Relaxed surfaces of Sr8Ti7O24 (P21/c)

Miller indices refer to the conventional cell with roughly a = 31.0 Å, b = 5.6 Å, c = 5.5 Å, beta = 93.7°. A slab's termination, or an adsorbate's site, needn't be the most stable one. Unless it was free, the lattice is the bulk crystal's, which may come from another functional.

A (211) slab (144 O, 48 Sr and 42 Ti atoms), relaxed in r2SCAN+U with the first 114 atoms held:
234
Lattice="7.8396 0 0 1.384 32.2434 0 0 0 29.6251" pbc="T T F"
O 7.854 5.318 12.14
O 4.025 11.555 12.084
O 3.872 5.53 12.203
O 9.098 31.532 12.274
O 1.921 13.344 12.512
O 2.133 18.19 12.453
O 1.393 25.221 12.548
O 5.397 31.469 12.482
Ti 3.844 13.422 12.576
Ti 7.767 13.421 12.579
O 5.894 13.588 12.575
O 5.274 25.447 12.614
O 1.085 19.183 12.675
Sr 1.918 7.285 12.759
Sr 5.836 7.285 12.758
O 3.794 15.424 12.816
O 1.946 1.031 12.87
Ti 3.906 1.125 12.935
Ti 7.826 1.125 12.935
O 5.866 1.219 13
O 5.402 19.07 13.054
Sr 3.36 27.209 13.113
Sr 7.278 27.209 13.111
O 8.111 15.311 13.195
O 3.922 9.047 13.256
O 7.803 9.273 13.322
O 3.302 20.906 13.295
Ti 1.429 21.073 13.291
Ti 5.352 21.072 13.294
O 3.799 3.025 13.388
O 7.063 16.304 13.417
O 7.275 21.15 13.359
O 7.938 2.962 13.597
O 5.324 28.963 13.667
O 1.342 29.176 13.731
O 5.171 22.939 13.787
Sr 1.904 11.034 13.891
Sr 5.828 11.033 13.895
O 5.871 4.764 13.989
O 1.494 22.869 14.019
Ti 3.884 4.853 14.077
Ti 7.803 4.854 14.075
O 1.952 4.958 14.112
O 3.871 16.096 14.112
Sr 3.345 30.942 14.244
Sr 7.266 30.941 14.245
O 7.812 12.78 14.394
O 3.902 13.036 14.416
O 7.255 24.665 14.402
Ti 1.421 24.787 14.419
Ti 5.338 24.787 14.417
O 7.719 6.762 14.499
O 3.337 24.88 14.507
Sr 3.366 18.515 14.556
Sr 7.333 18.501 14.602
O 4.026 6.697 14.716
O 0.028 0.458 14.781
O 3.878 0.667 14.844
O 1.264 26.672 14.909
Sr 5.796 14.867 15.023
O 1.953 8.488 15.118
Sr 1.924 14.854 15.069
O 5.41 26.607 15.126
Ti 3.869 8.582 15.206
Ti 7.791 8.581 15.208
O 5.875 8.703 15.223
O 1.388 20.332 15.21
O 5.317 20.589 15.231
Sr 1.945 2.427 15.381
Sr 5.864 2.427 15.38
O 1.419 17.273 15.513
O 3.338 28.41 15.513
Ti 1.405 28.515 15.548
O 3.796 10.499 15.606
Ti 5.327 28.515 15.55
O 7.258 28.605 15.636
Sr 3.386 22.335 15.734
Sr 7.301 22.336 15.73
O 7.959 10.43 15.838
O 3.948 4.193 15.895
O 7.805 4.405 15.958
O 5.192 30.407 16.029
O 6.067 17.065 16.208
O 1.491 30.344 16.237
O 5.854 12.219 16.266
Ti 3.861 12.296 16.334
Ti 7.777 12.297 16.331
O 1.987 12.463 16.33
O 5.327 24.096 16.303
O 5.018 18.058 16.43
O 1.368 24.322 16.369
Sr 1.93 6.16 16.512
Sr 5.852 6.159 16.514
O 7.728 14.299 16.571
O 7.264 32.149 16.625
Ti 0 0 16.69
Ti 3.92 0 16.69
O 1.96 0.094 16.755
O 1.496 17.945 16.809
Sr 3.372 26.084 16.866
Sr 7.294 26.083 16.868
O 7.855 7.921 17.011
O 4.205 14.185 16.95
Ti 1.446 19.947 17.049
Ti 5.363 19.947 17.046
O 7.733 1.899 17.143
O 3.897 8.148 17.077
O 7.236 19.781 17.05
O 3.369 20.025 17.113
O 3.157 15.179 17.172
O 4.032 1.837 17.351
O 1.418 27.838 17.422
O 1.265 21.814 17.542
O 5.276 28.051 17.485
O 1.425 23.077 7.806
O 5.337 23.093 7.808
Sr 3.39 24.469 8.344
Sr 7.286 24.464 8.344
O 5.339 26.484 8.804
O 1.365 26.588 8.846
O 5.345 20.322 9.037
O 1.478 20.316 9.15
Ti 1.433 22.096 9.349
Ti 5.345 22.082 9.319
Sr 7.271 28.249 9.524
Sr 3.325 28.26 9.537
O 7.298 22.223 9.633
O 3.386 22.282 9.656
O 3.933 4.182 9.924
O 1.417 30.11 9.893
O 5.271 30.292 9.954
O 1.822 5.832 10.165
O 6.027 5.866 10.203
O 1.361 24.083 10.154
O 3.728 17.167 10.272
O 7.627 17.164 10.322
Sr 7.332 19.627 10.344
O 5.371 24.055 10.269
Ti 3.84 5.836 10.376
Ti 7.822 6.173 10.518
Sr 3.457 19.66 10.468
Ti 1.396 25.906 10.582
Ti 5.317 25.901 10.573
O 3.351 25.902 10.65
O 7.273 26.013 10.737
Sr 3.353 32.026 10.669
Sr 7.209 32.051 10.682
O 3.895 7.91 10.783
O 7.874 7.873 11.038
O 3.927 1.471 11.079
O 7.805 1.741 11.099
Sr 5.703 16.23 11.217
Sr 1.749 16.263 11.153
O 5.223 27.821 11.191
O 5.922 9.706 11.427
O 1.468 27.763 11.357
Ti 3.83 9.596 11.516
O 1.949 9.789 11.488
O 5.311 21.437 11.514
O 1.404 21.672 11.544
Sr 2.001 3.403 11.556
Sr 5.771 3.44 11.562
Ti 7.748 9.786 11.585
O 7.26 29.574 11.744
Ti 1.376 29.66 11.703
Ti 5.3 29.656 11.715
O 5.441 18.526 11.789
O 7.752 11.703 11.857
Sr 7.286 23.437 11.919
Sr 3.374 23.452 11.915
O 3.336 29.741 11.858
Sr 1.915 9.923 17.708
Sr 5.846 9.936 17.703
O 1.953 3.649 17.784
O 7.691 14.847 17.834
O 5.372 21.651 17.768
Ti 7.833 3.705 17.92
Ti 3.912 3.758 17.895
O 5.874 3.816 17.881
Sr 3.409 29.783 18.032
Sr 7.251 29.782 17.985
O 3.887 11.704 18.084
O 7.819 11.937 18.109
O 3.304 23.576 18.138
Ti 1.443 23.687 18.066
Ti 5.376 23.71 18.087
O 3.823 5.655 18.217
O 7.236 23.654 18.191
Sr 7.425 17.143 18.409
O 7.906 5.551 18.451
Sr 3.544 17.109 18.471
O 5.347 31.49 18.56
O 5.256 25.482 18.665
O 9.161 31.823 18.673
O 1.371 25.452 18.835
O 5.859 7.378 18.891
O 1.938 7.485 18.975
Ti 3.895 7.48 19.029
Ti 7.814 7.475 19.05
Sr 2.044 1.404 19.215
Sr 5.809 1.442 19.209
Sr 1.834 13.716 19.158
Ti 1.447 27.288 19.156
O 7.246 27.344 19.249
Ti 5.363 27.472 19.238
O 7.761 9.328 19.35
Sr 5.798 13.746 19.276
O 5.503 16.206 19.3
O 3.3 27.34 19.302
O 1.563 16.21 19.351
O 3.927 9.305 19.46
O 7.849 3.069 19.69
O 3.894 3.41 19.71
O 1.352 29.226 19.698
O 1.904 11.098 19.969
O 5.833 11.154 19.99
O 5.277 29.146 19.977
Sr 1.976 5.138 20.098
Sr 5.854 5.147 20.11
Ti 3.858 11.279 20.273
Ti 7.785 11.293 20.303
Ti 1.379 30.907 20.258
Ti 5.377 31.233 20.4
O 3.814 13.06 20.473
O 7.784 13.054 20.584
O 3.175 31.213 20.569
O 7.36 31.207 20.629
O 3.892 0.66 20.794
O 3.924 6.796 20.765
O 7.793 6.916 20.826
Sr 1.898 8.906 21.282
Sr 5.846 8.91 21.28
O 3.866 10.294 21.813
O 7.793 10.284 21.815

A (211) slab (144 O, 48 Sr and 42 Ti atoms), relaxed in r2SCAN+U with the first 84 atoms held:
234
Lattice="7.8396 0 0 1.384 32.2434 0 0 0 26.8582" pbc="T T F"
Sr 7.306 20.752 11.341
O 7.84 2.709 11.52
O 3.999 8.947 11.455
O 3.85 2.917 11.583
O 9.076 28.922 11.649
Sr 1.897 17.104 11.808
Sr 5.769 17.118 11.762
O 1.925 10.739 11.857
Ti 3.842 10.833 11.945
Ti 7.764 10.832 11.947
O 1.36 22.583 11.949
O 5.383 28.857 11.865
O 5.847 10.954 11.962
O 5.29 22.839 11.97
Sr 1.918 4.678 12.12
Sr 5.836 4.678 12.119
O 3.768 12.75 12.345
O 1.392 19.524 12.252
O 3.31 30.661 12.252
Ti 1.378 30.766 12.288
Ti 5.299 30.765 12.289
O 7.231 30.856 12.375
Sr 3.359 24.585 12.474
Sr 7.274 24.587 12.469
O 3.92 6.443 12.634
O 7.931 12.68 12.577
O 7.778 6.656 12.697
O 3.78 0.414 12.768
O 6.039 19.315 12.947
O 0.079 0.351 12.976
O 5.827 14.469 13.006
O 5.299 26.346 13.042
Ti 3.833 14.546 13.073
Ti 7.75 14.547 13.07
O 1.96 14.713 13.069
O 1.341 26.573 13.108
O 4.991 20.309 13.169
Sr 1.902 8.411 13.251
Sr 5.824 8.41 13.253
O 7.7 16.549 13.31
O 5.852 2.156 13.364
Ti 3.892 2.25 13.429
Ti 7.812 2.25 13.429
O 1.932 2.345 13.494
O 1.468 20.195 13.548
Sr 3.344 28.334 13.605
Sr 7.266 28.334 13.607
O 7.828 10.172 13.75
O 4.178 16.436 13.689
O 3.869 10.398 13.816
O 7.208 22.031 13.789
Ti 1.419 22.197 13.788
Ti 5.335 22.198 13.785
O 7.705 4.15 13.882
O 3.129 17.429 13.911
O 3.342 22.275 13.853
O 4.004 4.087 14.091
O 1.391 30.089 14.161
O 5.248 30.301 14.225
O 1.237 24.064 14.281
Sr 1.895 12.158 14.389
Sr 5.81 12.159 14.385
O 1.938 5.889 14.483
O 5.4 23.995 14.513
Ti 3.869 5.979 14.569
Ti 7.79 5.979 14.571
O 5.858 6.084 14.606
O 7.777 17.221 14.606
Sr 3.332 32.066 14.739
Sr 7.251 32.067 14.738
O 3.879 13.905 14.888
O 7.808 14.162 14.909
O 3.321 25.791 14.896
Ti 1.405 25.913 14.911
Ti 5.327 25.912 14.913
O 3.786 7.887 14.993
O 7.243 26.005 15.001
Sr 3.4 19.627 15.096
Sr 7.272 19.64 15.05
O 7.932 7.822 15.21
O 3.934 1.584 15.275
O 7.784 1.792 15.338
O 5.17 27.797 15.403
Sr 1.863 15.992 15.517
O 7.779 10.268 7.794
O 7.792 4.286 7.89
O 2.136 11.862 7.964
O 5.761 12.081 8
Ti 7.722 11.933 8.2
O 5.267 24.114 8.246
O 1.327 30.041 8.19
O 1.315 24.176 8.309
O 7.024 31.688 8.326
Ti 3.871 12.208 8.379
Sr 6.126 19.371 8.389
O 3.414 31.742 8.401
O 7.798 17.534 8.451
Sr 1.767 5.799 8.573
Sr 5.985 5.791 8.573
O 8.061 14.054 8.562
Ti 1.445 31.717 8.574
Ti 5.29 32.02 8.747
Sr 2.123 18.958 8.787
O 8.108 20.527 8.811
O 4.142 20.619 8.793
Sr 3.289 25.588 8.836
Sr 7.212 25.615 8.828
O 7.81 7.489 8.917
O 3.876 7.824 8.935
O 7.749 1.477 8.981
O 3.775 13.892 9.042
O 3.925 1.464 9.336
O 5.885 15.655 9.252
Ti 7.748 15.67 9.264
O 2.146 16.206 9.272
O 1.379 27.338 9.295
O 5.261 27.675 9.311
Ti 7.807 3.284 9.361
Sr 5.923 9.426 9.415
Sr 1.792 9.473 9.387
Ti 3.897 15.754 9.471
O 1.995 3.397 9.567
O 5.782 3.464 9.644
O 4.433 17.766 9.555
O 1.308 21.197 9.591
O 5.225 21.187 9.644
Ti 3.878 3.352 9.831
Ti 1.316 23.314 9.835
Ti 5.257 23.341 9.819
Sr 3.219 29.299 9.815
Sr 7.309 29.331 9.774
O 3.847 5.257 9.903
O 3.949 11.249 9.905
O 7.756 17.854 9.909
O 7.773 11.705 10.024
O 3.289 23.245 10.068
O 7.212 23.271 10.091
O 5.282 31.108 10.32
O 7.858 5.216 10.386
O 9.189 31.463 10.427
O 3.669 18.414 10.65
O 5.203 25.175 10.596
Ti 3.881 7.206 10.7
Sr 1.806 13.302 10.661
Sr 5.855 13.295 10.666
O 5.834 7.046 10.752
Ti 7.794 7.063 10.772
O 1.941 7.162 10.816
O 1.392 25.056 10.818
Sr 1.819 1.012 10.975
Sr 5.994 1.019 10.953
O 7.866 15.165 11.09
O 7.23 26.935 11.131
Ti 1.347 26.968 11.079
Ti 5.278 27.041 11.06
O 7.72 9.093 11.152
O 3.905 15.442 11.223
O 3.314 27.087 11.219
Sr 3.357 21.025 11.281
O 5.854 9.658 15.639
Sr 5.811 15.719 15.577
O 5.263 21.302 15.635
O 1.938 9.81 15.727
O 1.449 27.652 15.707
Ti 3.89 9.703 15.798
Ti 7.821 9.776 15.779
O 1.303 21.579 15.768
Sr 1.791 3.482 15.905
Sr 5.965 3.489 15.884
O 7.776 11.688 16.04
O 7.228 29.583 16.042
Ti 1.374 29.681 16.087
O 3.334 29.699 16.106
O 5.5 18.331 16.209
Sr 3.314 23.449 16.192
Sr 7.362 23.443 16.197
Ti 5.288 29.538 16.158
O 3.966 11.57 16.262
O 7.819 5.282 16.432
O 3.887 5.636 16.538
O 9.15 31.529 16.472
O 1.957 13.473 16.767
O 5.88 13.5 16.791
O 1.396 25.039 16.834
O 1.412 18.891 16.949
Ti 3.906 1.149 17.027
Sr 5.949 7.446 17.043
Ti 3.911 13.403 17.039
Ti 7.852 13.43 17.023
O 5.219 25.495 16.953
O 5.321 31.488 16.955
Sr 1.86 7.414 17.084
O 2.003 1.037 17.214
O 3.943 15.558 17.214
O 5.79 1.104 17.292
O 7.86 15.547 17.267
O 4.735 18.979 17.303
Ti 5.271 20.99 17.387
Sr 3.246 27.319 17.443
Ti 7.817 1.217 17.497
O 3.859 3.037 17.522
O 3.908 9.069 17.547
Sr 7.376 27.272 17.471
O 7.79 9.407 17.563
O 7.023 20.538 17.586
Ti 1.421 21.074 17.594
O 3.284 21.089 17.606
O 5.394 22.853 17.817
O 7.875 3.024 17.877
O 5.292 28.921 17.923
O 1.358 29.256 17.942
Sr 1.956 11.13 18.031
Sr 5.88 11.156 18.022
O 1.06 16.217 18.047
Ti 3.879 4.725 18.111
O 5.027 16.125 18.065
Sr 7.046 17.786 18.072
Ti 7.723 5.028 18.284
O 1.108 22.69 18.296
Sr 7.401 30.945 18.285
Sr 3.183 30.954 18.286
O 1.37 19.21 18.407
O 5.754 5.003 18.457
O 2.145 5.056 18.533
O 7.853 12.569 18.55
Sr 3.043 17.373 18.47
Ti 5.298 24.536 18.479
O 3.901 12.631 18.613
O 7.842 6.703 18.669
Ti 1.447 24.812 18.658
O 3.407 24.664 18.858
O 7.032 24.882 18.894
O 7.832 0.215 18.969
O 1.39 26.477 19.064

A (110) slab (96 O, 32 Sr and 28 Ti atoms), relaxed in r2SCAN+U with the first 89 atoms held:
156
Lattice="5.5337 0 0 1.9998 31.3815 0 0 0 30.4519" pbc="T T F"
Sr 5.487 10.104 12.128
Sr 4.798 25.624 12.153
O 1.99 25.654 12.312
O 1.408 0.134 12.481
O 4.175 0.143 12.53
Ti 2.716 8.163 12.471
Ti 2.05 23.709 12.497
O 1.984 21.759 12.675
Sr 5.502 6.249 12.816
Sr 4.814 21.77 12.851
O 2.777 6.276 12.975
O 6.122 27.896 13.136
Ti 2.735 4.329 13.164
O 1.371 12.138 13.173
O 4.137 12.136 13.166
O 2.546 16.844 13.211
Ti 2.066 19.89 13.188
O 3.355 27.903 13.177
O 2.77 2.383 13.356
Sr 5.522 2.41 13.508
Sr 4.822 17.83 13.522
O 1.378 8.525 13.801
O 4.145 8.531 13.835
O 1.857 17.984 13.813
Ti 2.767 0.491 13.852
O 5.676 14.38 13.892
O 3.389 23.833 13.87
O 6.155 23.839 13.904
Sr 2.712 14.534 14.183
Sr 2.012 29.954 14.197
O 4.763 29.981 14.349
O 4.179 4.461 14.528
Ti 5.467 12.474 14.517
O 4.988 15.52 14.493
O 3.396 20.228 14.539
O 6.163 20.227 14.532
Ti 4.798 28.035 14.541
O 1.412 4.469 14.569
O 4.757 26.089 14.73
Sr 2.72 10.594 14.854
Sr 2.031 26.116 14.889
O 5.55 10.605 15.03
O 1.359 0.84 15.175
O 4.125 0.848 15.224
Ti 5.483 8.655 15.208
Ti 4.817 24.201 15.233
O 5.543 6.71 15.393
Sr 2.735 6.74 15.551
Sr 2.047 22.26 15.577
O 4.751 22.311 15.746
O 4.182 12.872 15.831
Ti 5.502 4.82 15.894
O 1.415 12.881 15.884
Ti 4.833 20.381 15.916
O 6.165 28.168 15.905
O 4.624 18.376 15.994
O 3.398 28.176 15.951
Sr 2.755 2.901 16.239
O 2.221 15.83 16.215
Sr 2.055 18.333 16.321
O 5.537 2.929 16.392
Ti 5.534 0.983 16.585
O 1.404 8.785 16.582
O 4.171 8.789 16.604
O 3.362 24.558 16.567
O 6.129 24.562 16.589
Sr 5.479 15.014 16.849
O 1.996 30.418 16.778
Sr 4.779 30.446 16.931
O 5.313 17.517 16.955
O 4.135 5.171 17.219
O 2.909 14.971 17.176
O 1.368 5.179 17.265
Ti 2.7 12.966 17.254
O 3.352 20.475 17.34
O 6.119 20.466 17.286
Ti 2.031 28.527 17.276
O 2.783 11.036 17.424
Sr 5.487 11.086 17.593
Sr 4.798 26.607 17.619
O 1.99 26.636 17.778
O 1.408 1.117 17.946
Ti 2.716 9.145 17.937
O 4.175 1.126 17.995
Ti 2.05 24.692 17.963
O 1.984 22.742 18.141
Sr 5.502 7.231 18.281
Sr 4.814 22.753 18.317
O 2.777 7.258 18.441
O 6.12 12.512 7.648
O 3.709 11.143 8.007
Sr 2.656 13.296 8.61
O 5.402 13.355 8.629
O 3.815 7.45 8.714
Ti 5.188 11.335 8.897
O 5.681 9.474 9.269
O 3.82 3.597 9.409
Sr 2.618 9.524 9.447
Ti 5.234 7.595 9.712
O 5.693 5.673 9.846
O 5.833 31.224 10.007
Sr 2.66 5.718 10.085
O 1.531 11.822 10.346
Ti 5.239 3.823 10.392
O 4.289 11.714 10.532
O 2.248 14.692 10.54
O 0.142 1.895 10.685
O 3.666 27.275 10.712
Sr 2.645 1.902 10.824
O 1.539 7.797 11.025
Ti 7.226 31.351 11.051
O 1.998 29.423 11.224
O 4.311 7.843 11.261
Sr 5.616 13.744 11.34
O 3.433 23.595 11.375
Sr 4.754 29.466 11.47
O 2.953 13.944 11.6
O 1.54 4.119 11.702
Ti 2.739 11.93 11.754
Ti 2.294 27.553 11.772
O 4.31 4.187 11.912
O 2.777 10.028 12.007
O 3.403 19.483 12.11
O 1.359 13.076 18.407
O 5.962 28.799 18.466
Ti 2.444 5.349 18.706
Ti 2.066 20.904 18.683
O 2.591 17.91 18.845
O 3.19 28.921 18.758
Sr 5.414 3.399 18.932
O 1.323 9.44 19.01
Sr 4.776 19.016 18.972
O 2.907 3.416 19.063
O 5.998 24.825 19.212
O 1.73 19.002 19.337
Ti 2.459 1.483 19.386
O 3.234 24.884 19.421
Sr 7.502 30.972 19.663
O 1.058 5.477 19.767
O 6.046 21.231 19.874
O 4.767 30.985 19.883
Ti 5.04 29.04 20.019
O 3.276 21.183 20.079
Sr 2.112 27.112 20.307
O 1.065 1.737 20.408
O 4.611 27.116 20.414
Ti 5.067 25.205 20.725
O 6.451 29.162 21.036
Sr 2.123 23.306 21.052
O 4.612 23.374 21.3
Ti 5.078 21.491 21.499
O 4.845 19.435 21.64
Sr 2.083 19.548 21.701
O 6.479 25.429 21.72
O 6.564 21.599 22.42
O 4.165 20.229 22.685

A (110) slab (144 O, 48 Sr and 42 Ti atoms), relaxed in r2SCAN+U with the first 89 atoms held:
234
Lattice="5.5337 0 0 1.9998 31.3815 0 0 0 35.9175" pbc="T T F"
O 4.757 26.089 14.73
Sr 2.72 10.594 14.854
Sr 2.031 26.116 14.889
O 5.55 10.605 15.03
O 1.359 0.84 15.175
O 4.125 0.848 15.224
Ti 5.483 8.655 15.208
Ti 4.817 24.201 15.233
O 5.543 6.71 15.393
Sr 2.735 6.74 15.551
Sr 2.047 22.26 15.577
O 4.751 22.311 15.746
O 4.182 12.872 15.831
Ti 5.502 4.82 15.894
O 1.415 12.881 15.884
Ti 4.833 20.381 15.916
O 6.165 28.168 15.905
O 4.624 18.376 15.994
O 3.398 28.176 15.951
Sr 2.755 2.901 16.239
O 2.221 15.83 16.215
Sr 2.055 18.333 16.321
O 5.537 2.929 16.392
Ti 5.534 0.983 16.585
O 1.404 8.785 16.582
O 4.171 8.789 16.604
O 3.362 24.558 16.567
O 6.129 24.562 16.589
Sr 5.479 15.014 16.849
O 1.996 30.418 16.778
Sr 4.779 30.446 16.931
O 5.313 17.517 16.955
O 4.135 5.171 17.219
O 2.909 14.971 17.176
O 1.368 5.179 17.265
Ti 2.7 12.966 17.254
O 3.352 20.475 17.34
O 6.119 20.466 17.286
Ti 2.031 28.527 17.276
O 2.783 11.036 17.424
Sr 5.487 11.086 17.593
Sr 4.798 26.607 17.619
O 1.99 26.636 17.778
O 1.408 1.117 17.946
Ti 2.716 9.145 17.937
O 4.175 1.126 17.995
Ti 2.05 24.692 17.963
O 1.984 22.742 18.141
Sr 5.502 7.231 18.281
Sr 4.814 22.753 18.317
O 2.777 7.258 18.441
Ti 2.735 5.312 18.629
O 1.371 13.12 18.638
O 4.137 13.119 18.631
O 3.355 28.885 18.642
O 6.122 28.878 18.602
O 2.546 17.827 18.677
Ti 2.066 20.873 18.654
O 2.77 3.365 18.821
Sr 5.522 3.393 18.974
Sr 4.822 18.812 18.988
Ti 2.767 1.474 19.318
O 1.378 9.508 19.266
O 4.145 9.514 19.301
O 1.857 18.967 19.279
O 3.389 24.816 19.335
O 5.676 15.363 19.357
O 6.155 24.822 19.37
Sr 2.712 15.517 19.648
Sr 2.012 30.937 19.662
O 4.763 30.964 19.815
O 4.179 5.444 19.994
O 1.412 5.451 20.034
Ti 5.467 13.457 19.982
O 4.988 16.503 19.959
O 3.396 21.211 20.005
O 6.163 21.209 19.998
Ti 4.798 29.018 20.007
O 4.757 27.071 20.195
Sr 2.72 11.577 20.319
Sr 2.031 27.098 20.355
O 5.55 11.588 20.495
O 1.359 1.822 20.641
O 4.125 1.831 20.69
Ti 5.483 9.637 20.673
Ti 4.817 25.184 20.699
O 5.543 7.693 20.858
Sr 2.735 7.723 21.017
Sr 2.047 23.243 21.043
O 6.114 12.5 7.662
O 3.722 11.114 8.018
Sr 2.665 13.273 8.615
O 3.812 7.425 8.723
O 5.392 13.324 8.654
Ti 5.203 11.295 8.906
O 5.703 9.431 9.257
O 3.836 3.593 9.416
Sr 2.631 9.504 9.461
Ti 5.23 7.572 9.723
O 5.699 5.66 9.855
Sr 2.665 5.7 10.08
O 5.856 31.227 10.088
O 1.567 11.784 10.314
Ti 5.247 3.817 10.415
O 2.235 14.683 10.538
O 4.319 11.623 10.56
O 0.161 1.899 10.702
Sr 2.665 1.904 10.815
O 3.684 27.313 10.792
O 1.527 7.773 11.039
Ti 7.256 31.374 11.125
O 4.305 7.837 11.274
Sr 5.61 13.696 11.309
O 2.004 29.431 11.319
O 3.002 13.909 11.539
O 3.696 23.555 11.46
Sr 4.769 29.457 11.452
O 1.544 4.104 11.69
Ti 2.74 11.898 11.752
Ti 2.285 27.55 11.811
O 4.317 4.164 11.938
O 2.744 10.001 12.047
Sr 5.5 10.036 12.145
O 1.843 25.605 12.095
O 3.657 19.634 12.174
Sr 4.87 25.628 12.189
O 1.56 0.119 12.368
Ti 2.68 8.122 12.479
Ti 2.285 23.706 12.476
O 1.828 21.793 12.596
O 4.322 0.242 12.661
Sr 4.857 21.783 12.815
Sr 5.523 6.235 12.862
O 2.797 6.238 12.958
O 5.979 27.858 13.022
O 1.331 12.164 13.089
Ti 2.696 4.308 13.16
O 4.111 12.131 13.21
Ti 2.278 19.973 13.185
O 2.541 16.949 13.319
O 3.213 27.852 13.339
O 2.779 2.373 13.385
Sr 5.49 2.421 13.536
Sr 4.807 17.841 13.538
O 1.726 18.129 13.565
Ti 2.707 0.493 13.848
O 1.349 8.457 13.789
O 5.684 14.37 13.781
O 5.98 23.86 13.788
O 4.126 8.517 13.884
O 3.22 23.892 14.022
Sr 2.683 14.568 14.091
Sr 2.004 29.957 14.21
O 4.766 29.971 14.317
O 4.986 15.511 14.387
O 5.993 20.205 14.435
O 1.368 4.462 14.515
Ti 5.453 12.468 14.515
Ti 4.838 28.024 14.535
O 4.145 4.459 14.593
O 3.254 20.268 14.698
O 1.514 13.733 21.163
O 4.727 23.285 21.211
O 4.289 13.896 21.348
O 6.216 29.157 21.303
Ti 5.457 5.829 21.356
Ti 4.846 21.376 21.373
O 4.639 19.314 21.53
O 3.453 29.19 21.475
Sr 2.729 3.925 21.681
O 5.534 3.911 21.831
O 1.544 9.74 21.906
Ti 5.475 2.014 22.048
Sr 2.083 19.365 21.958
O 6.159 25.528 21.998
O 3.407 25.554 22.073
O 4.309 9.817 22.153
O 5.533 0.037 22.287
O 2.568 16.019 22.284
Sr 2.774 0.085 22.37
Sr 5.369 15.972 22.391
O 1.517 6.115 22.591
O 5.357 18.523 22.554
O 6.15 21.457 22.694
Ti 2.078 29.55 22.742
O 4.287 6.143 22.789
Ti 2.404 13.989 22.781
O 3.375 21.466 22.852
Sr 5.378 12.078 22.998
O 2.869 12.046 23.106
Sr 4.827 27.598 23.05
O 1.559 2.183 23.245
O 1.977 27.632 23.202
Ti 2.464 10.138 23.418
Ti 2.089 25.734 23.428
O 3.267 15.591 23.513
O 4.331 2.164 23.571
O 2.003 23.766 23.607
O 0.946 14.11 23.721
Sr 4.774 23.798 23.747
Sr 5.432 8.237 23.771
O 5.964 29.766 23.9
O 2.919 8.25 23.989
Ti 2.467 6.345 24.125
Ti 2.058 21.952 24.16
O 3.194 29.891 24.244
Sr 5.433 4.401 24.397
O 1.052 10.348 24.414
O 2.62 18.904 24.386
O 2.927 4.421 24.508
Sr 4.78 20.056 24.478
O 6.007 25.836 24.661
Ti 2.493 2.495 24.769
O 1.729 20.014 24.776
O 3.247 25.902 24.888
Sr 5.543 0.581 25.137
O 1.061 6.47 25.147
O 2.767 0.585 25.253
O 6.015 22.246 25.304
Ti 5.05 30.043 25.443
O 3.25 22.203 25.565
O 1.095 2.71 25.795
Sr 2.119 28.128 25.776
O 4.621 28.114 25.88
Ti 5.081 26.225 26.178
Sr 2.128 24.332 26.532
O 6.451 30.176 26.48
O 4.615 24.39 26.766
Ti 5.073 22.513 26.954
O 4.833 20.454 27.108
Sr 2.087 20.543 27.159
O 6.492 26.44 27.177
O 6.569 22.602 27.858
O 4.16 21.26 28.148
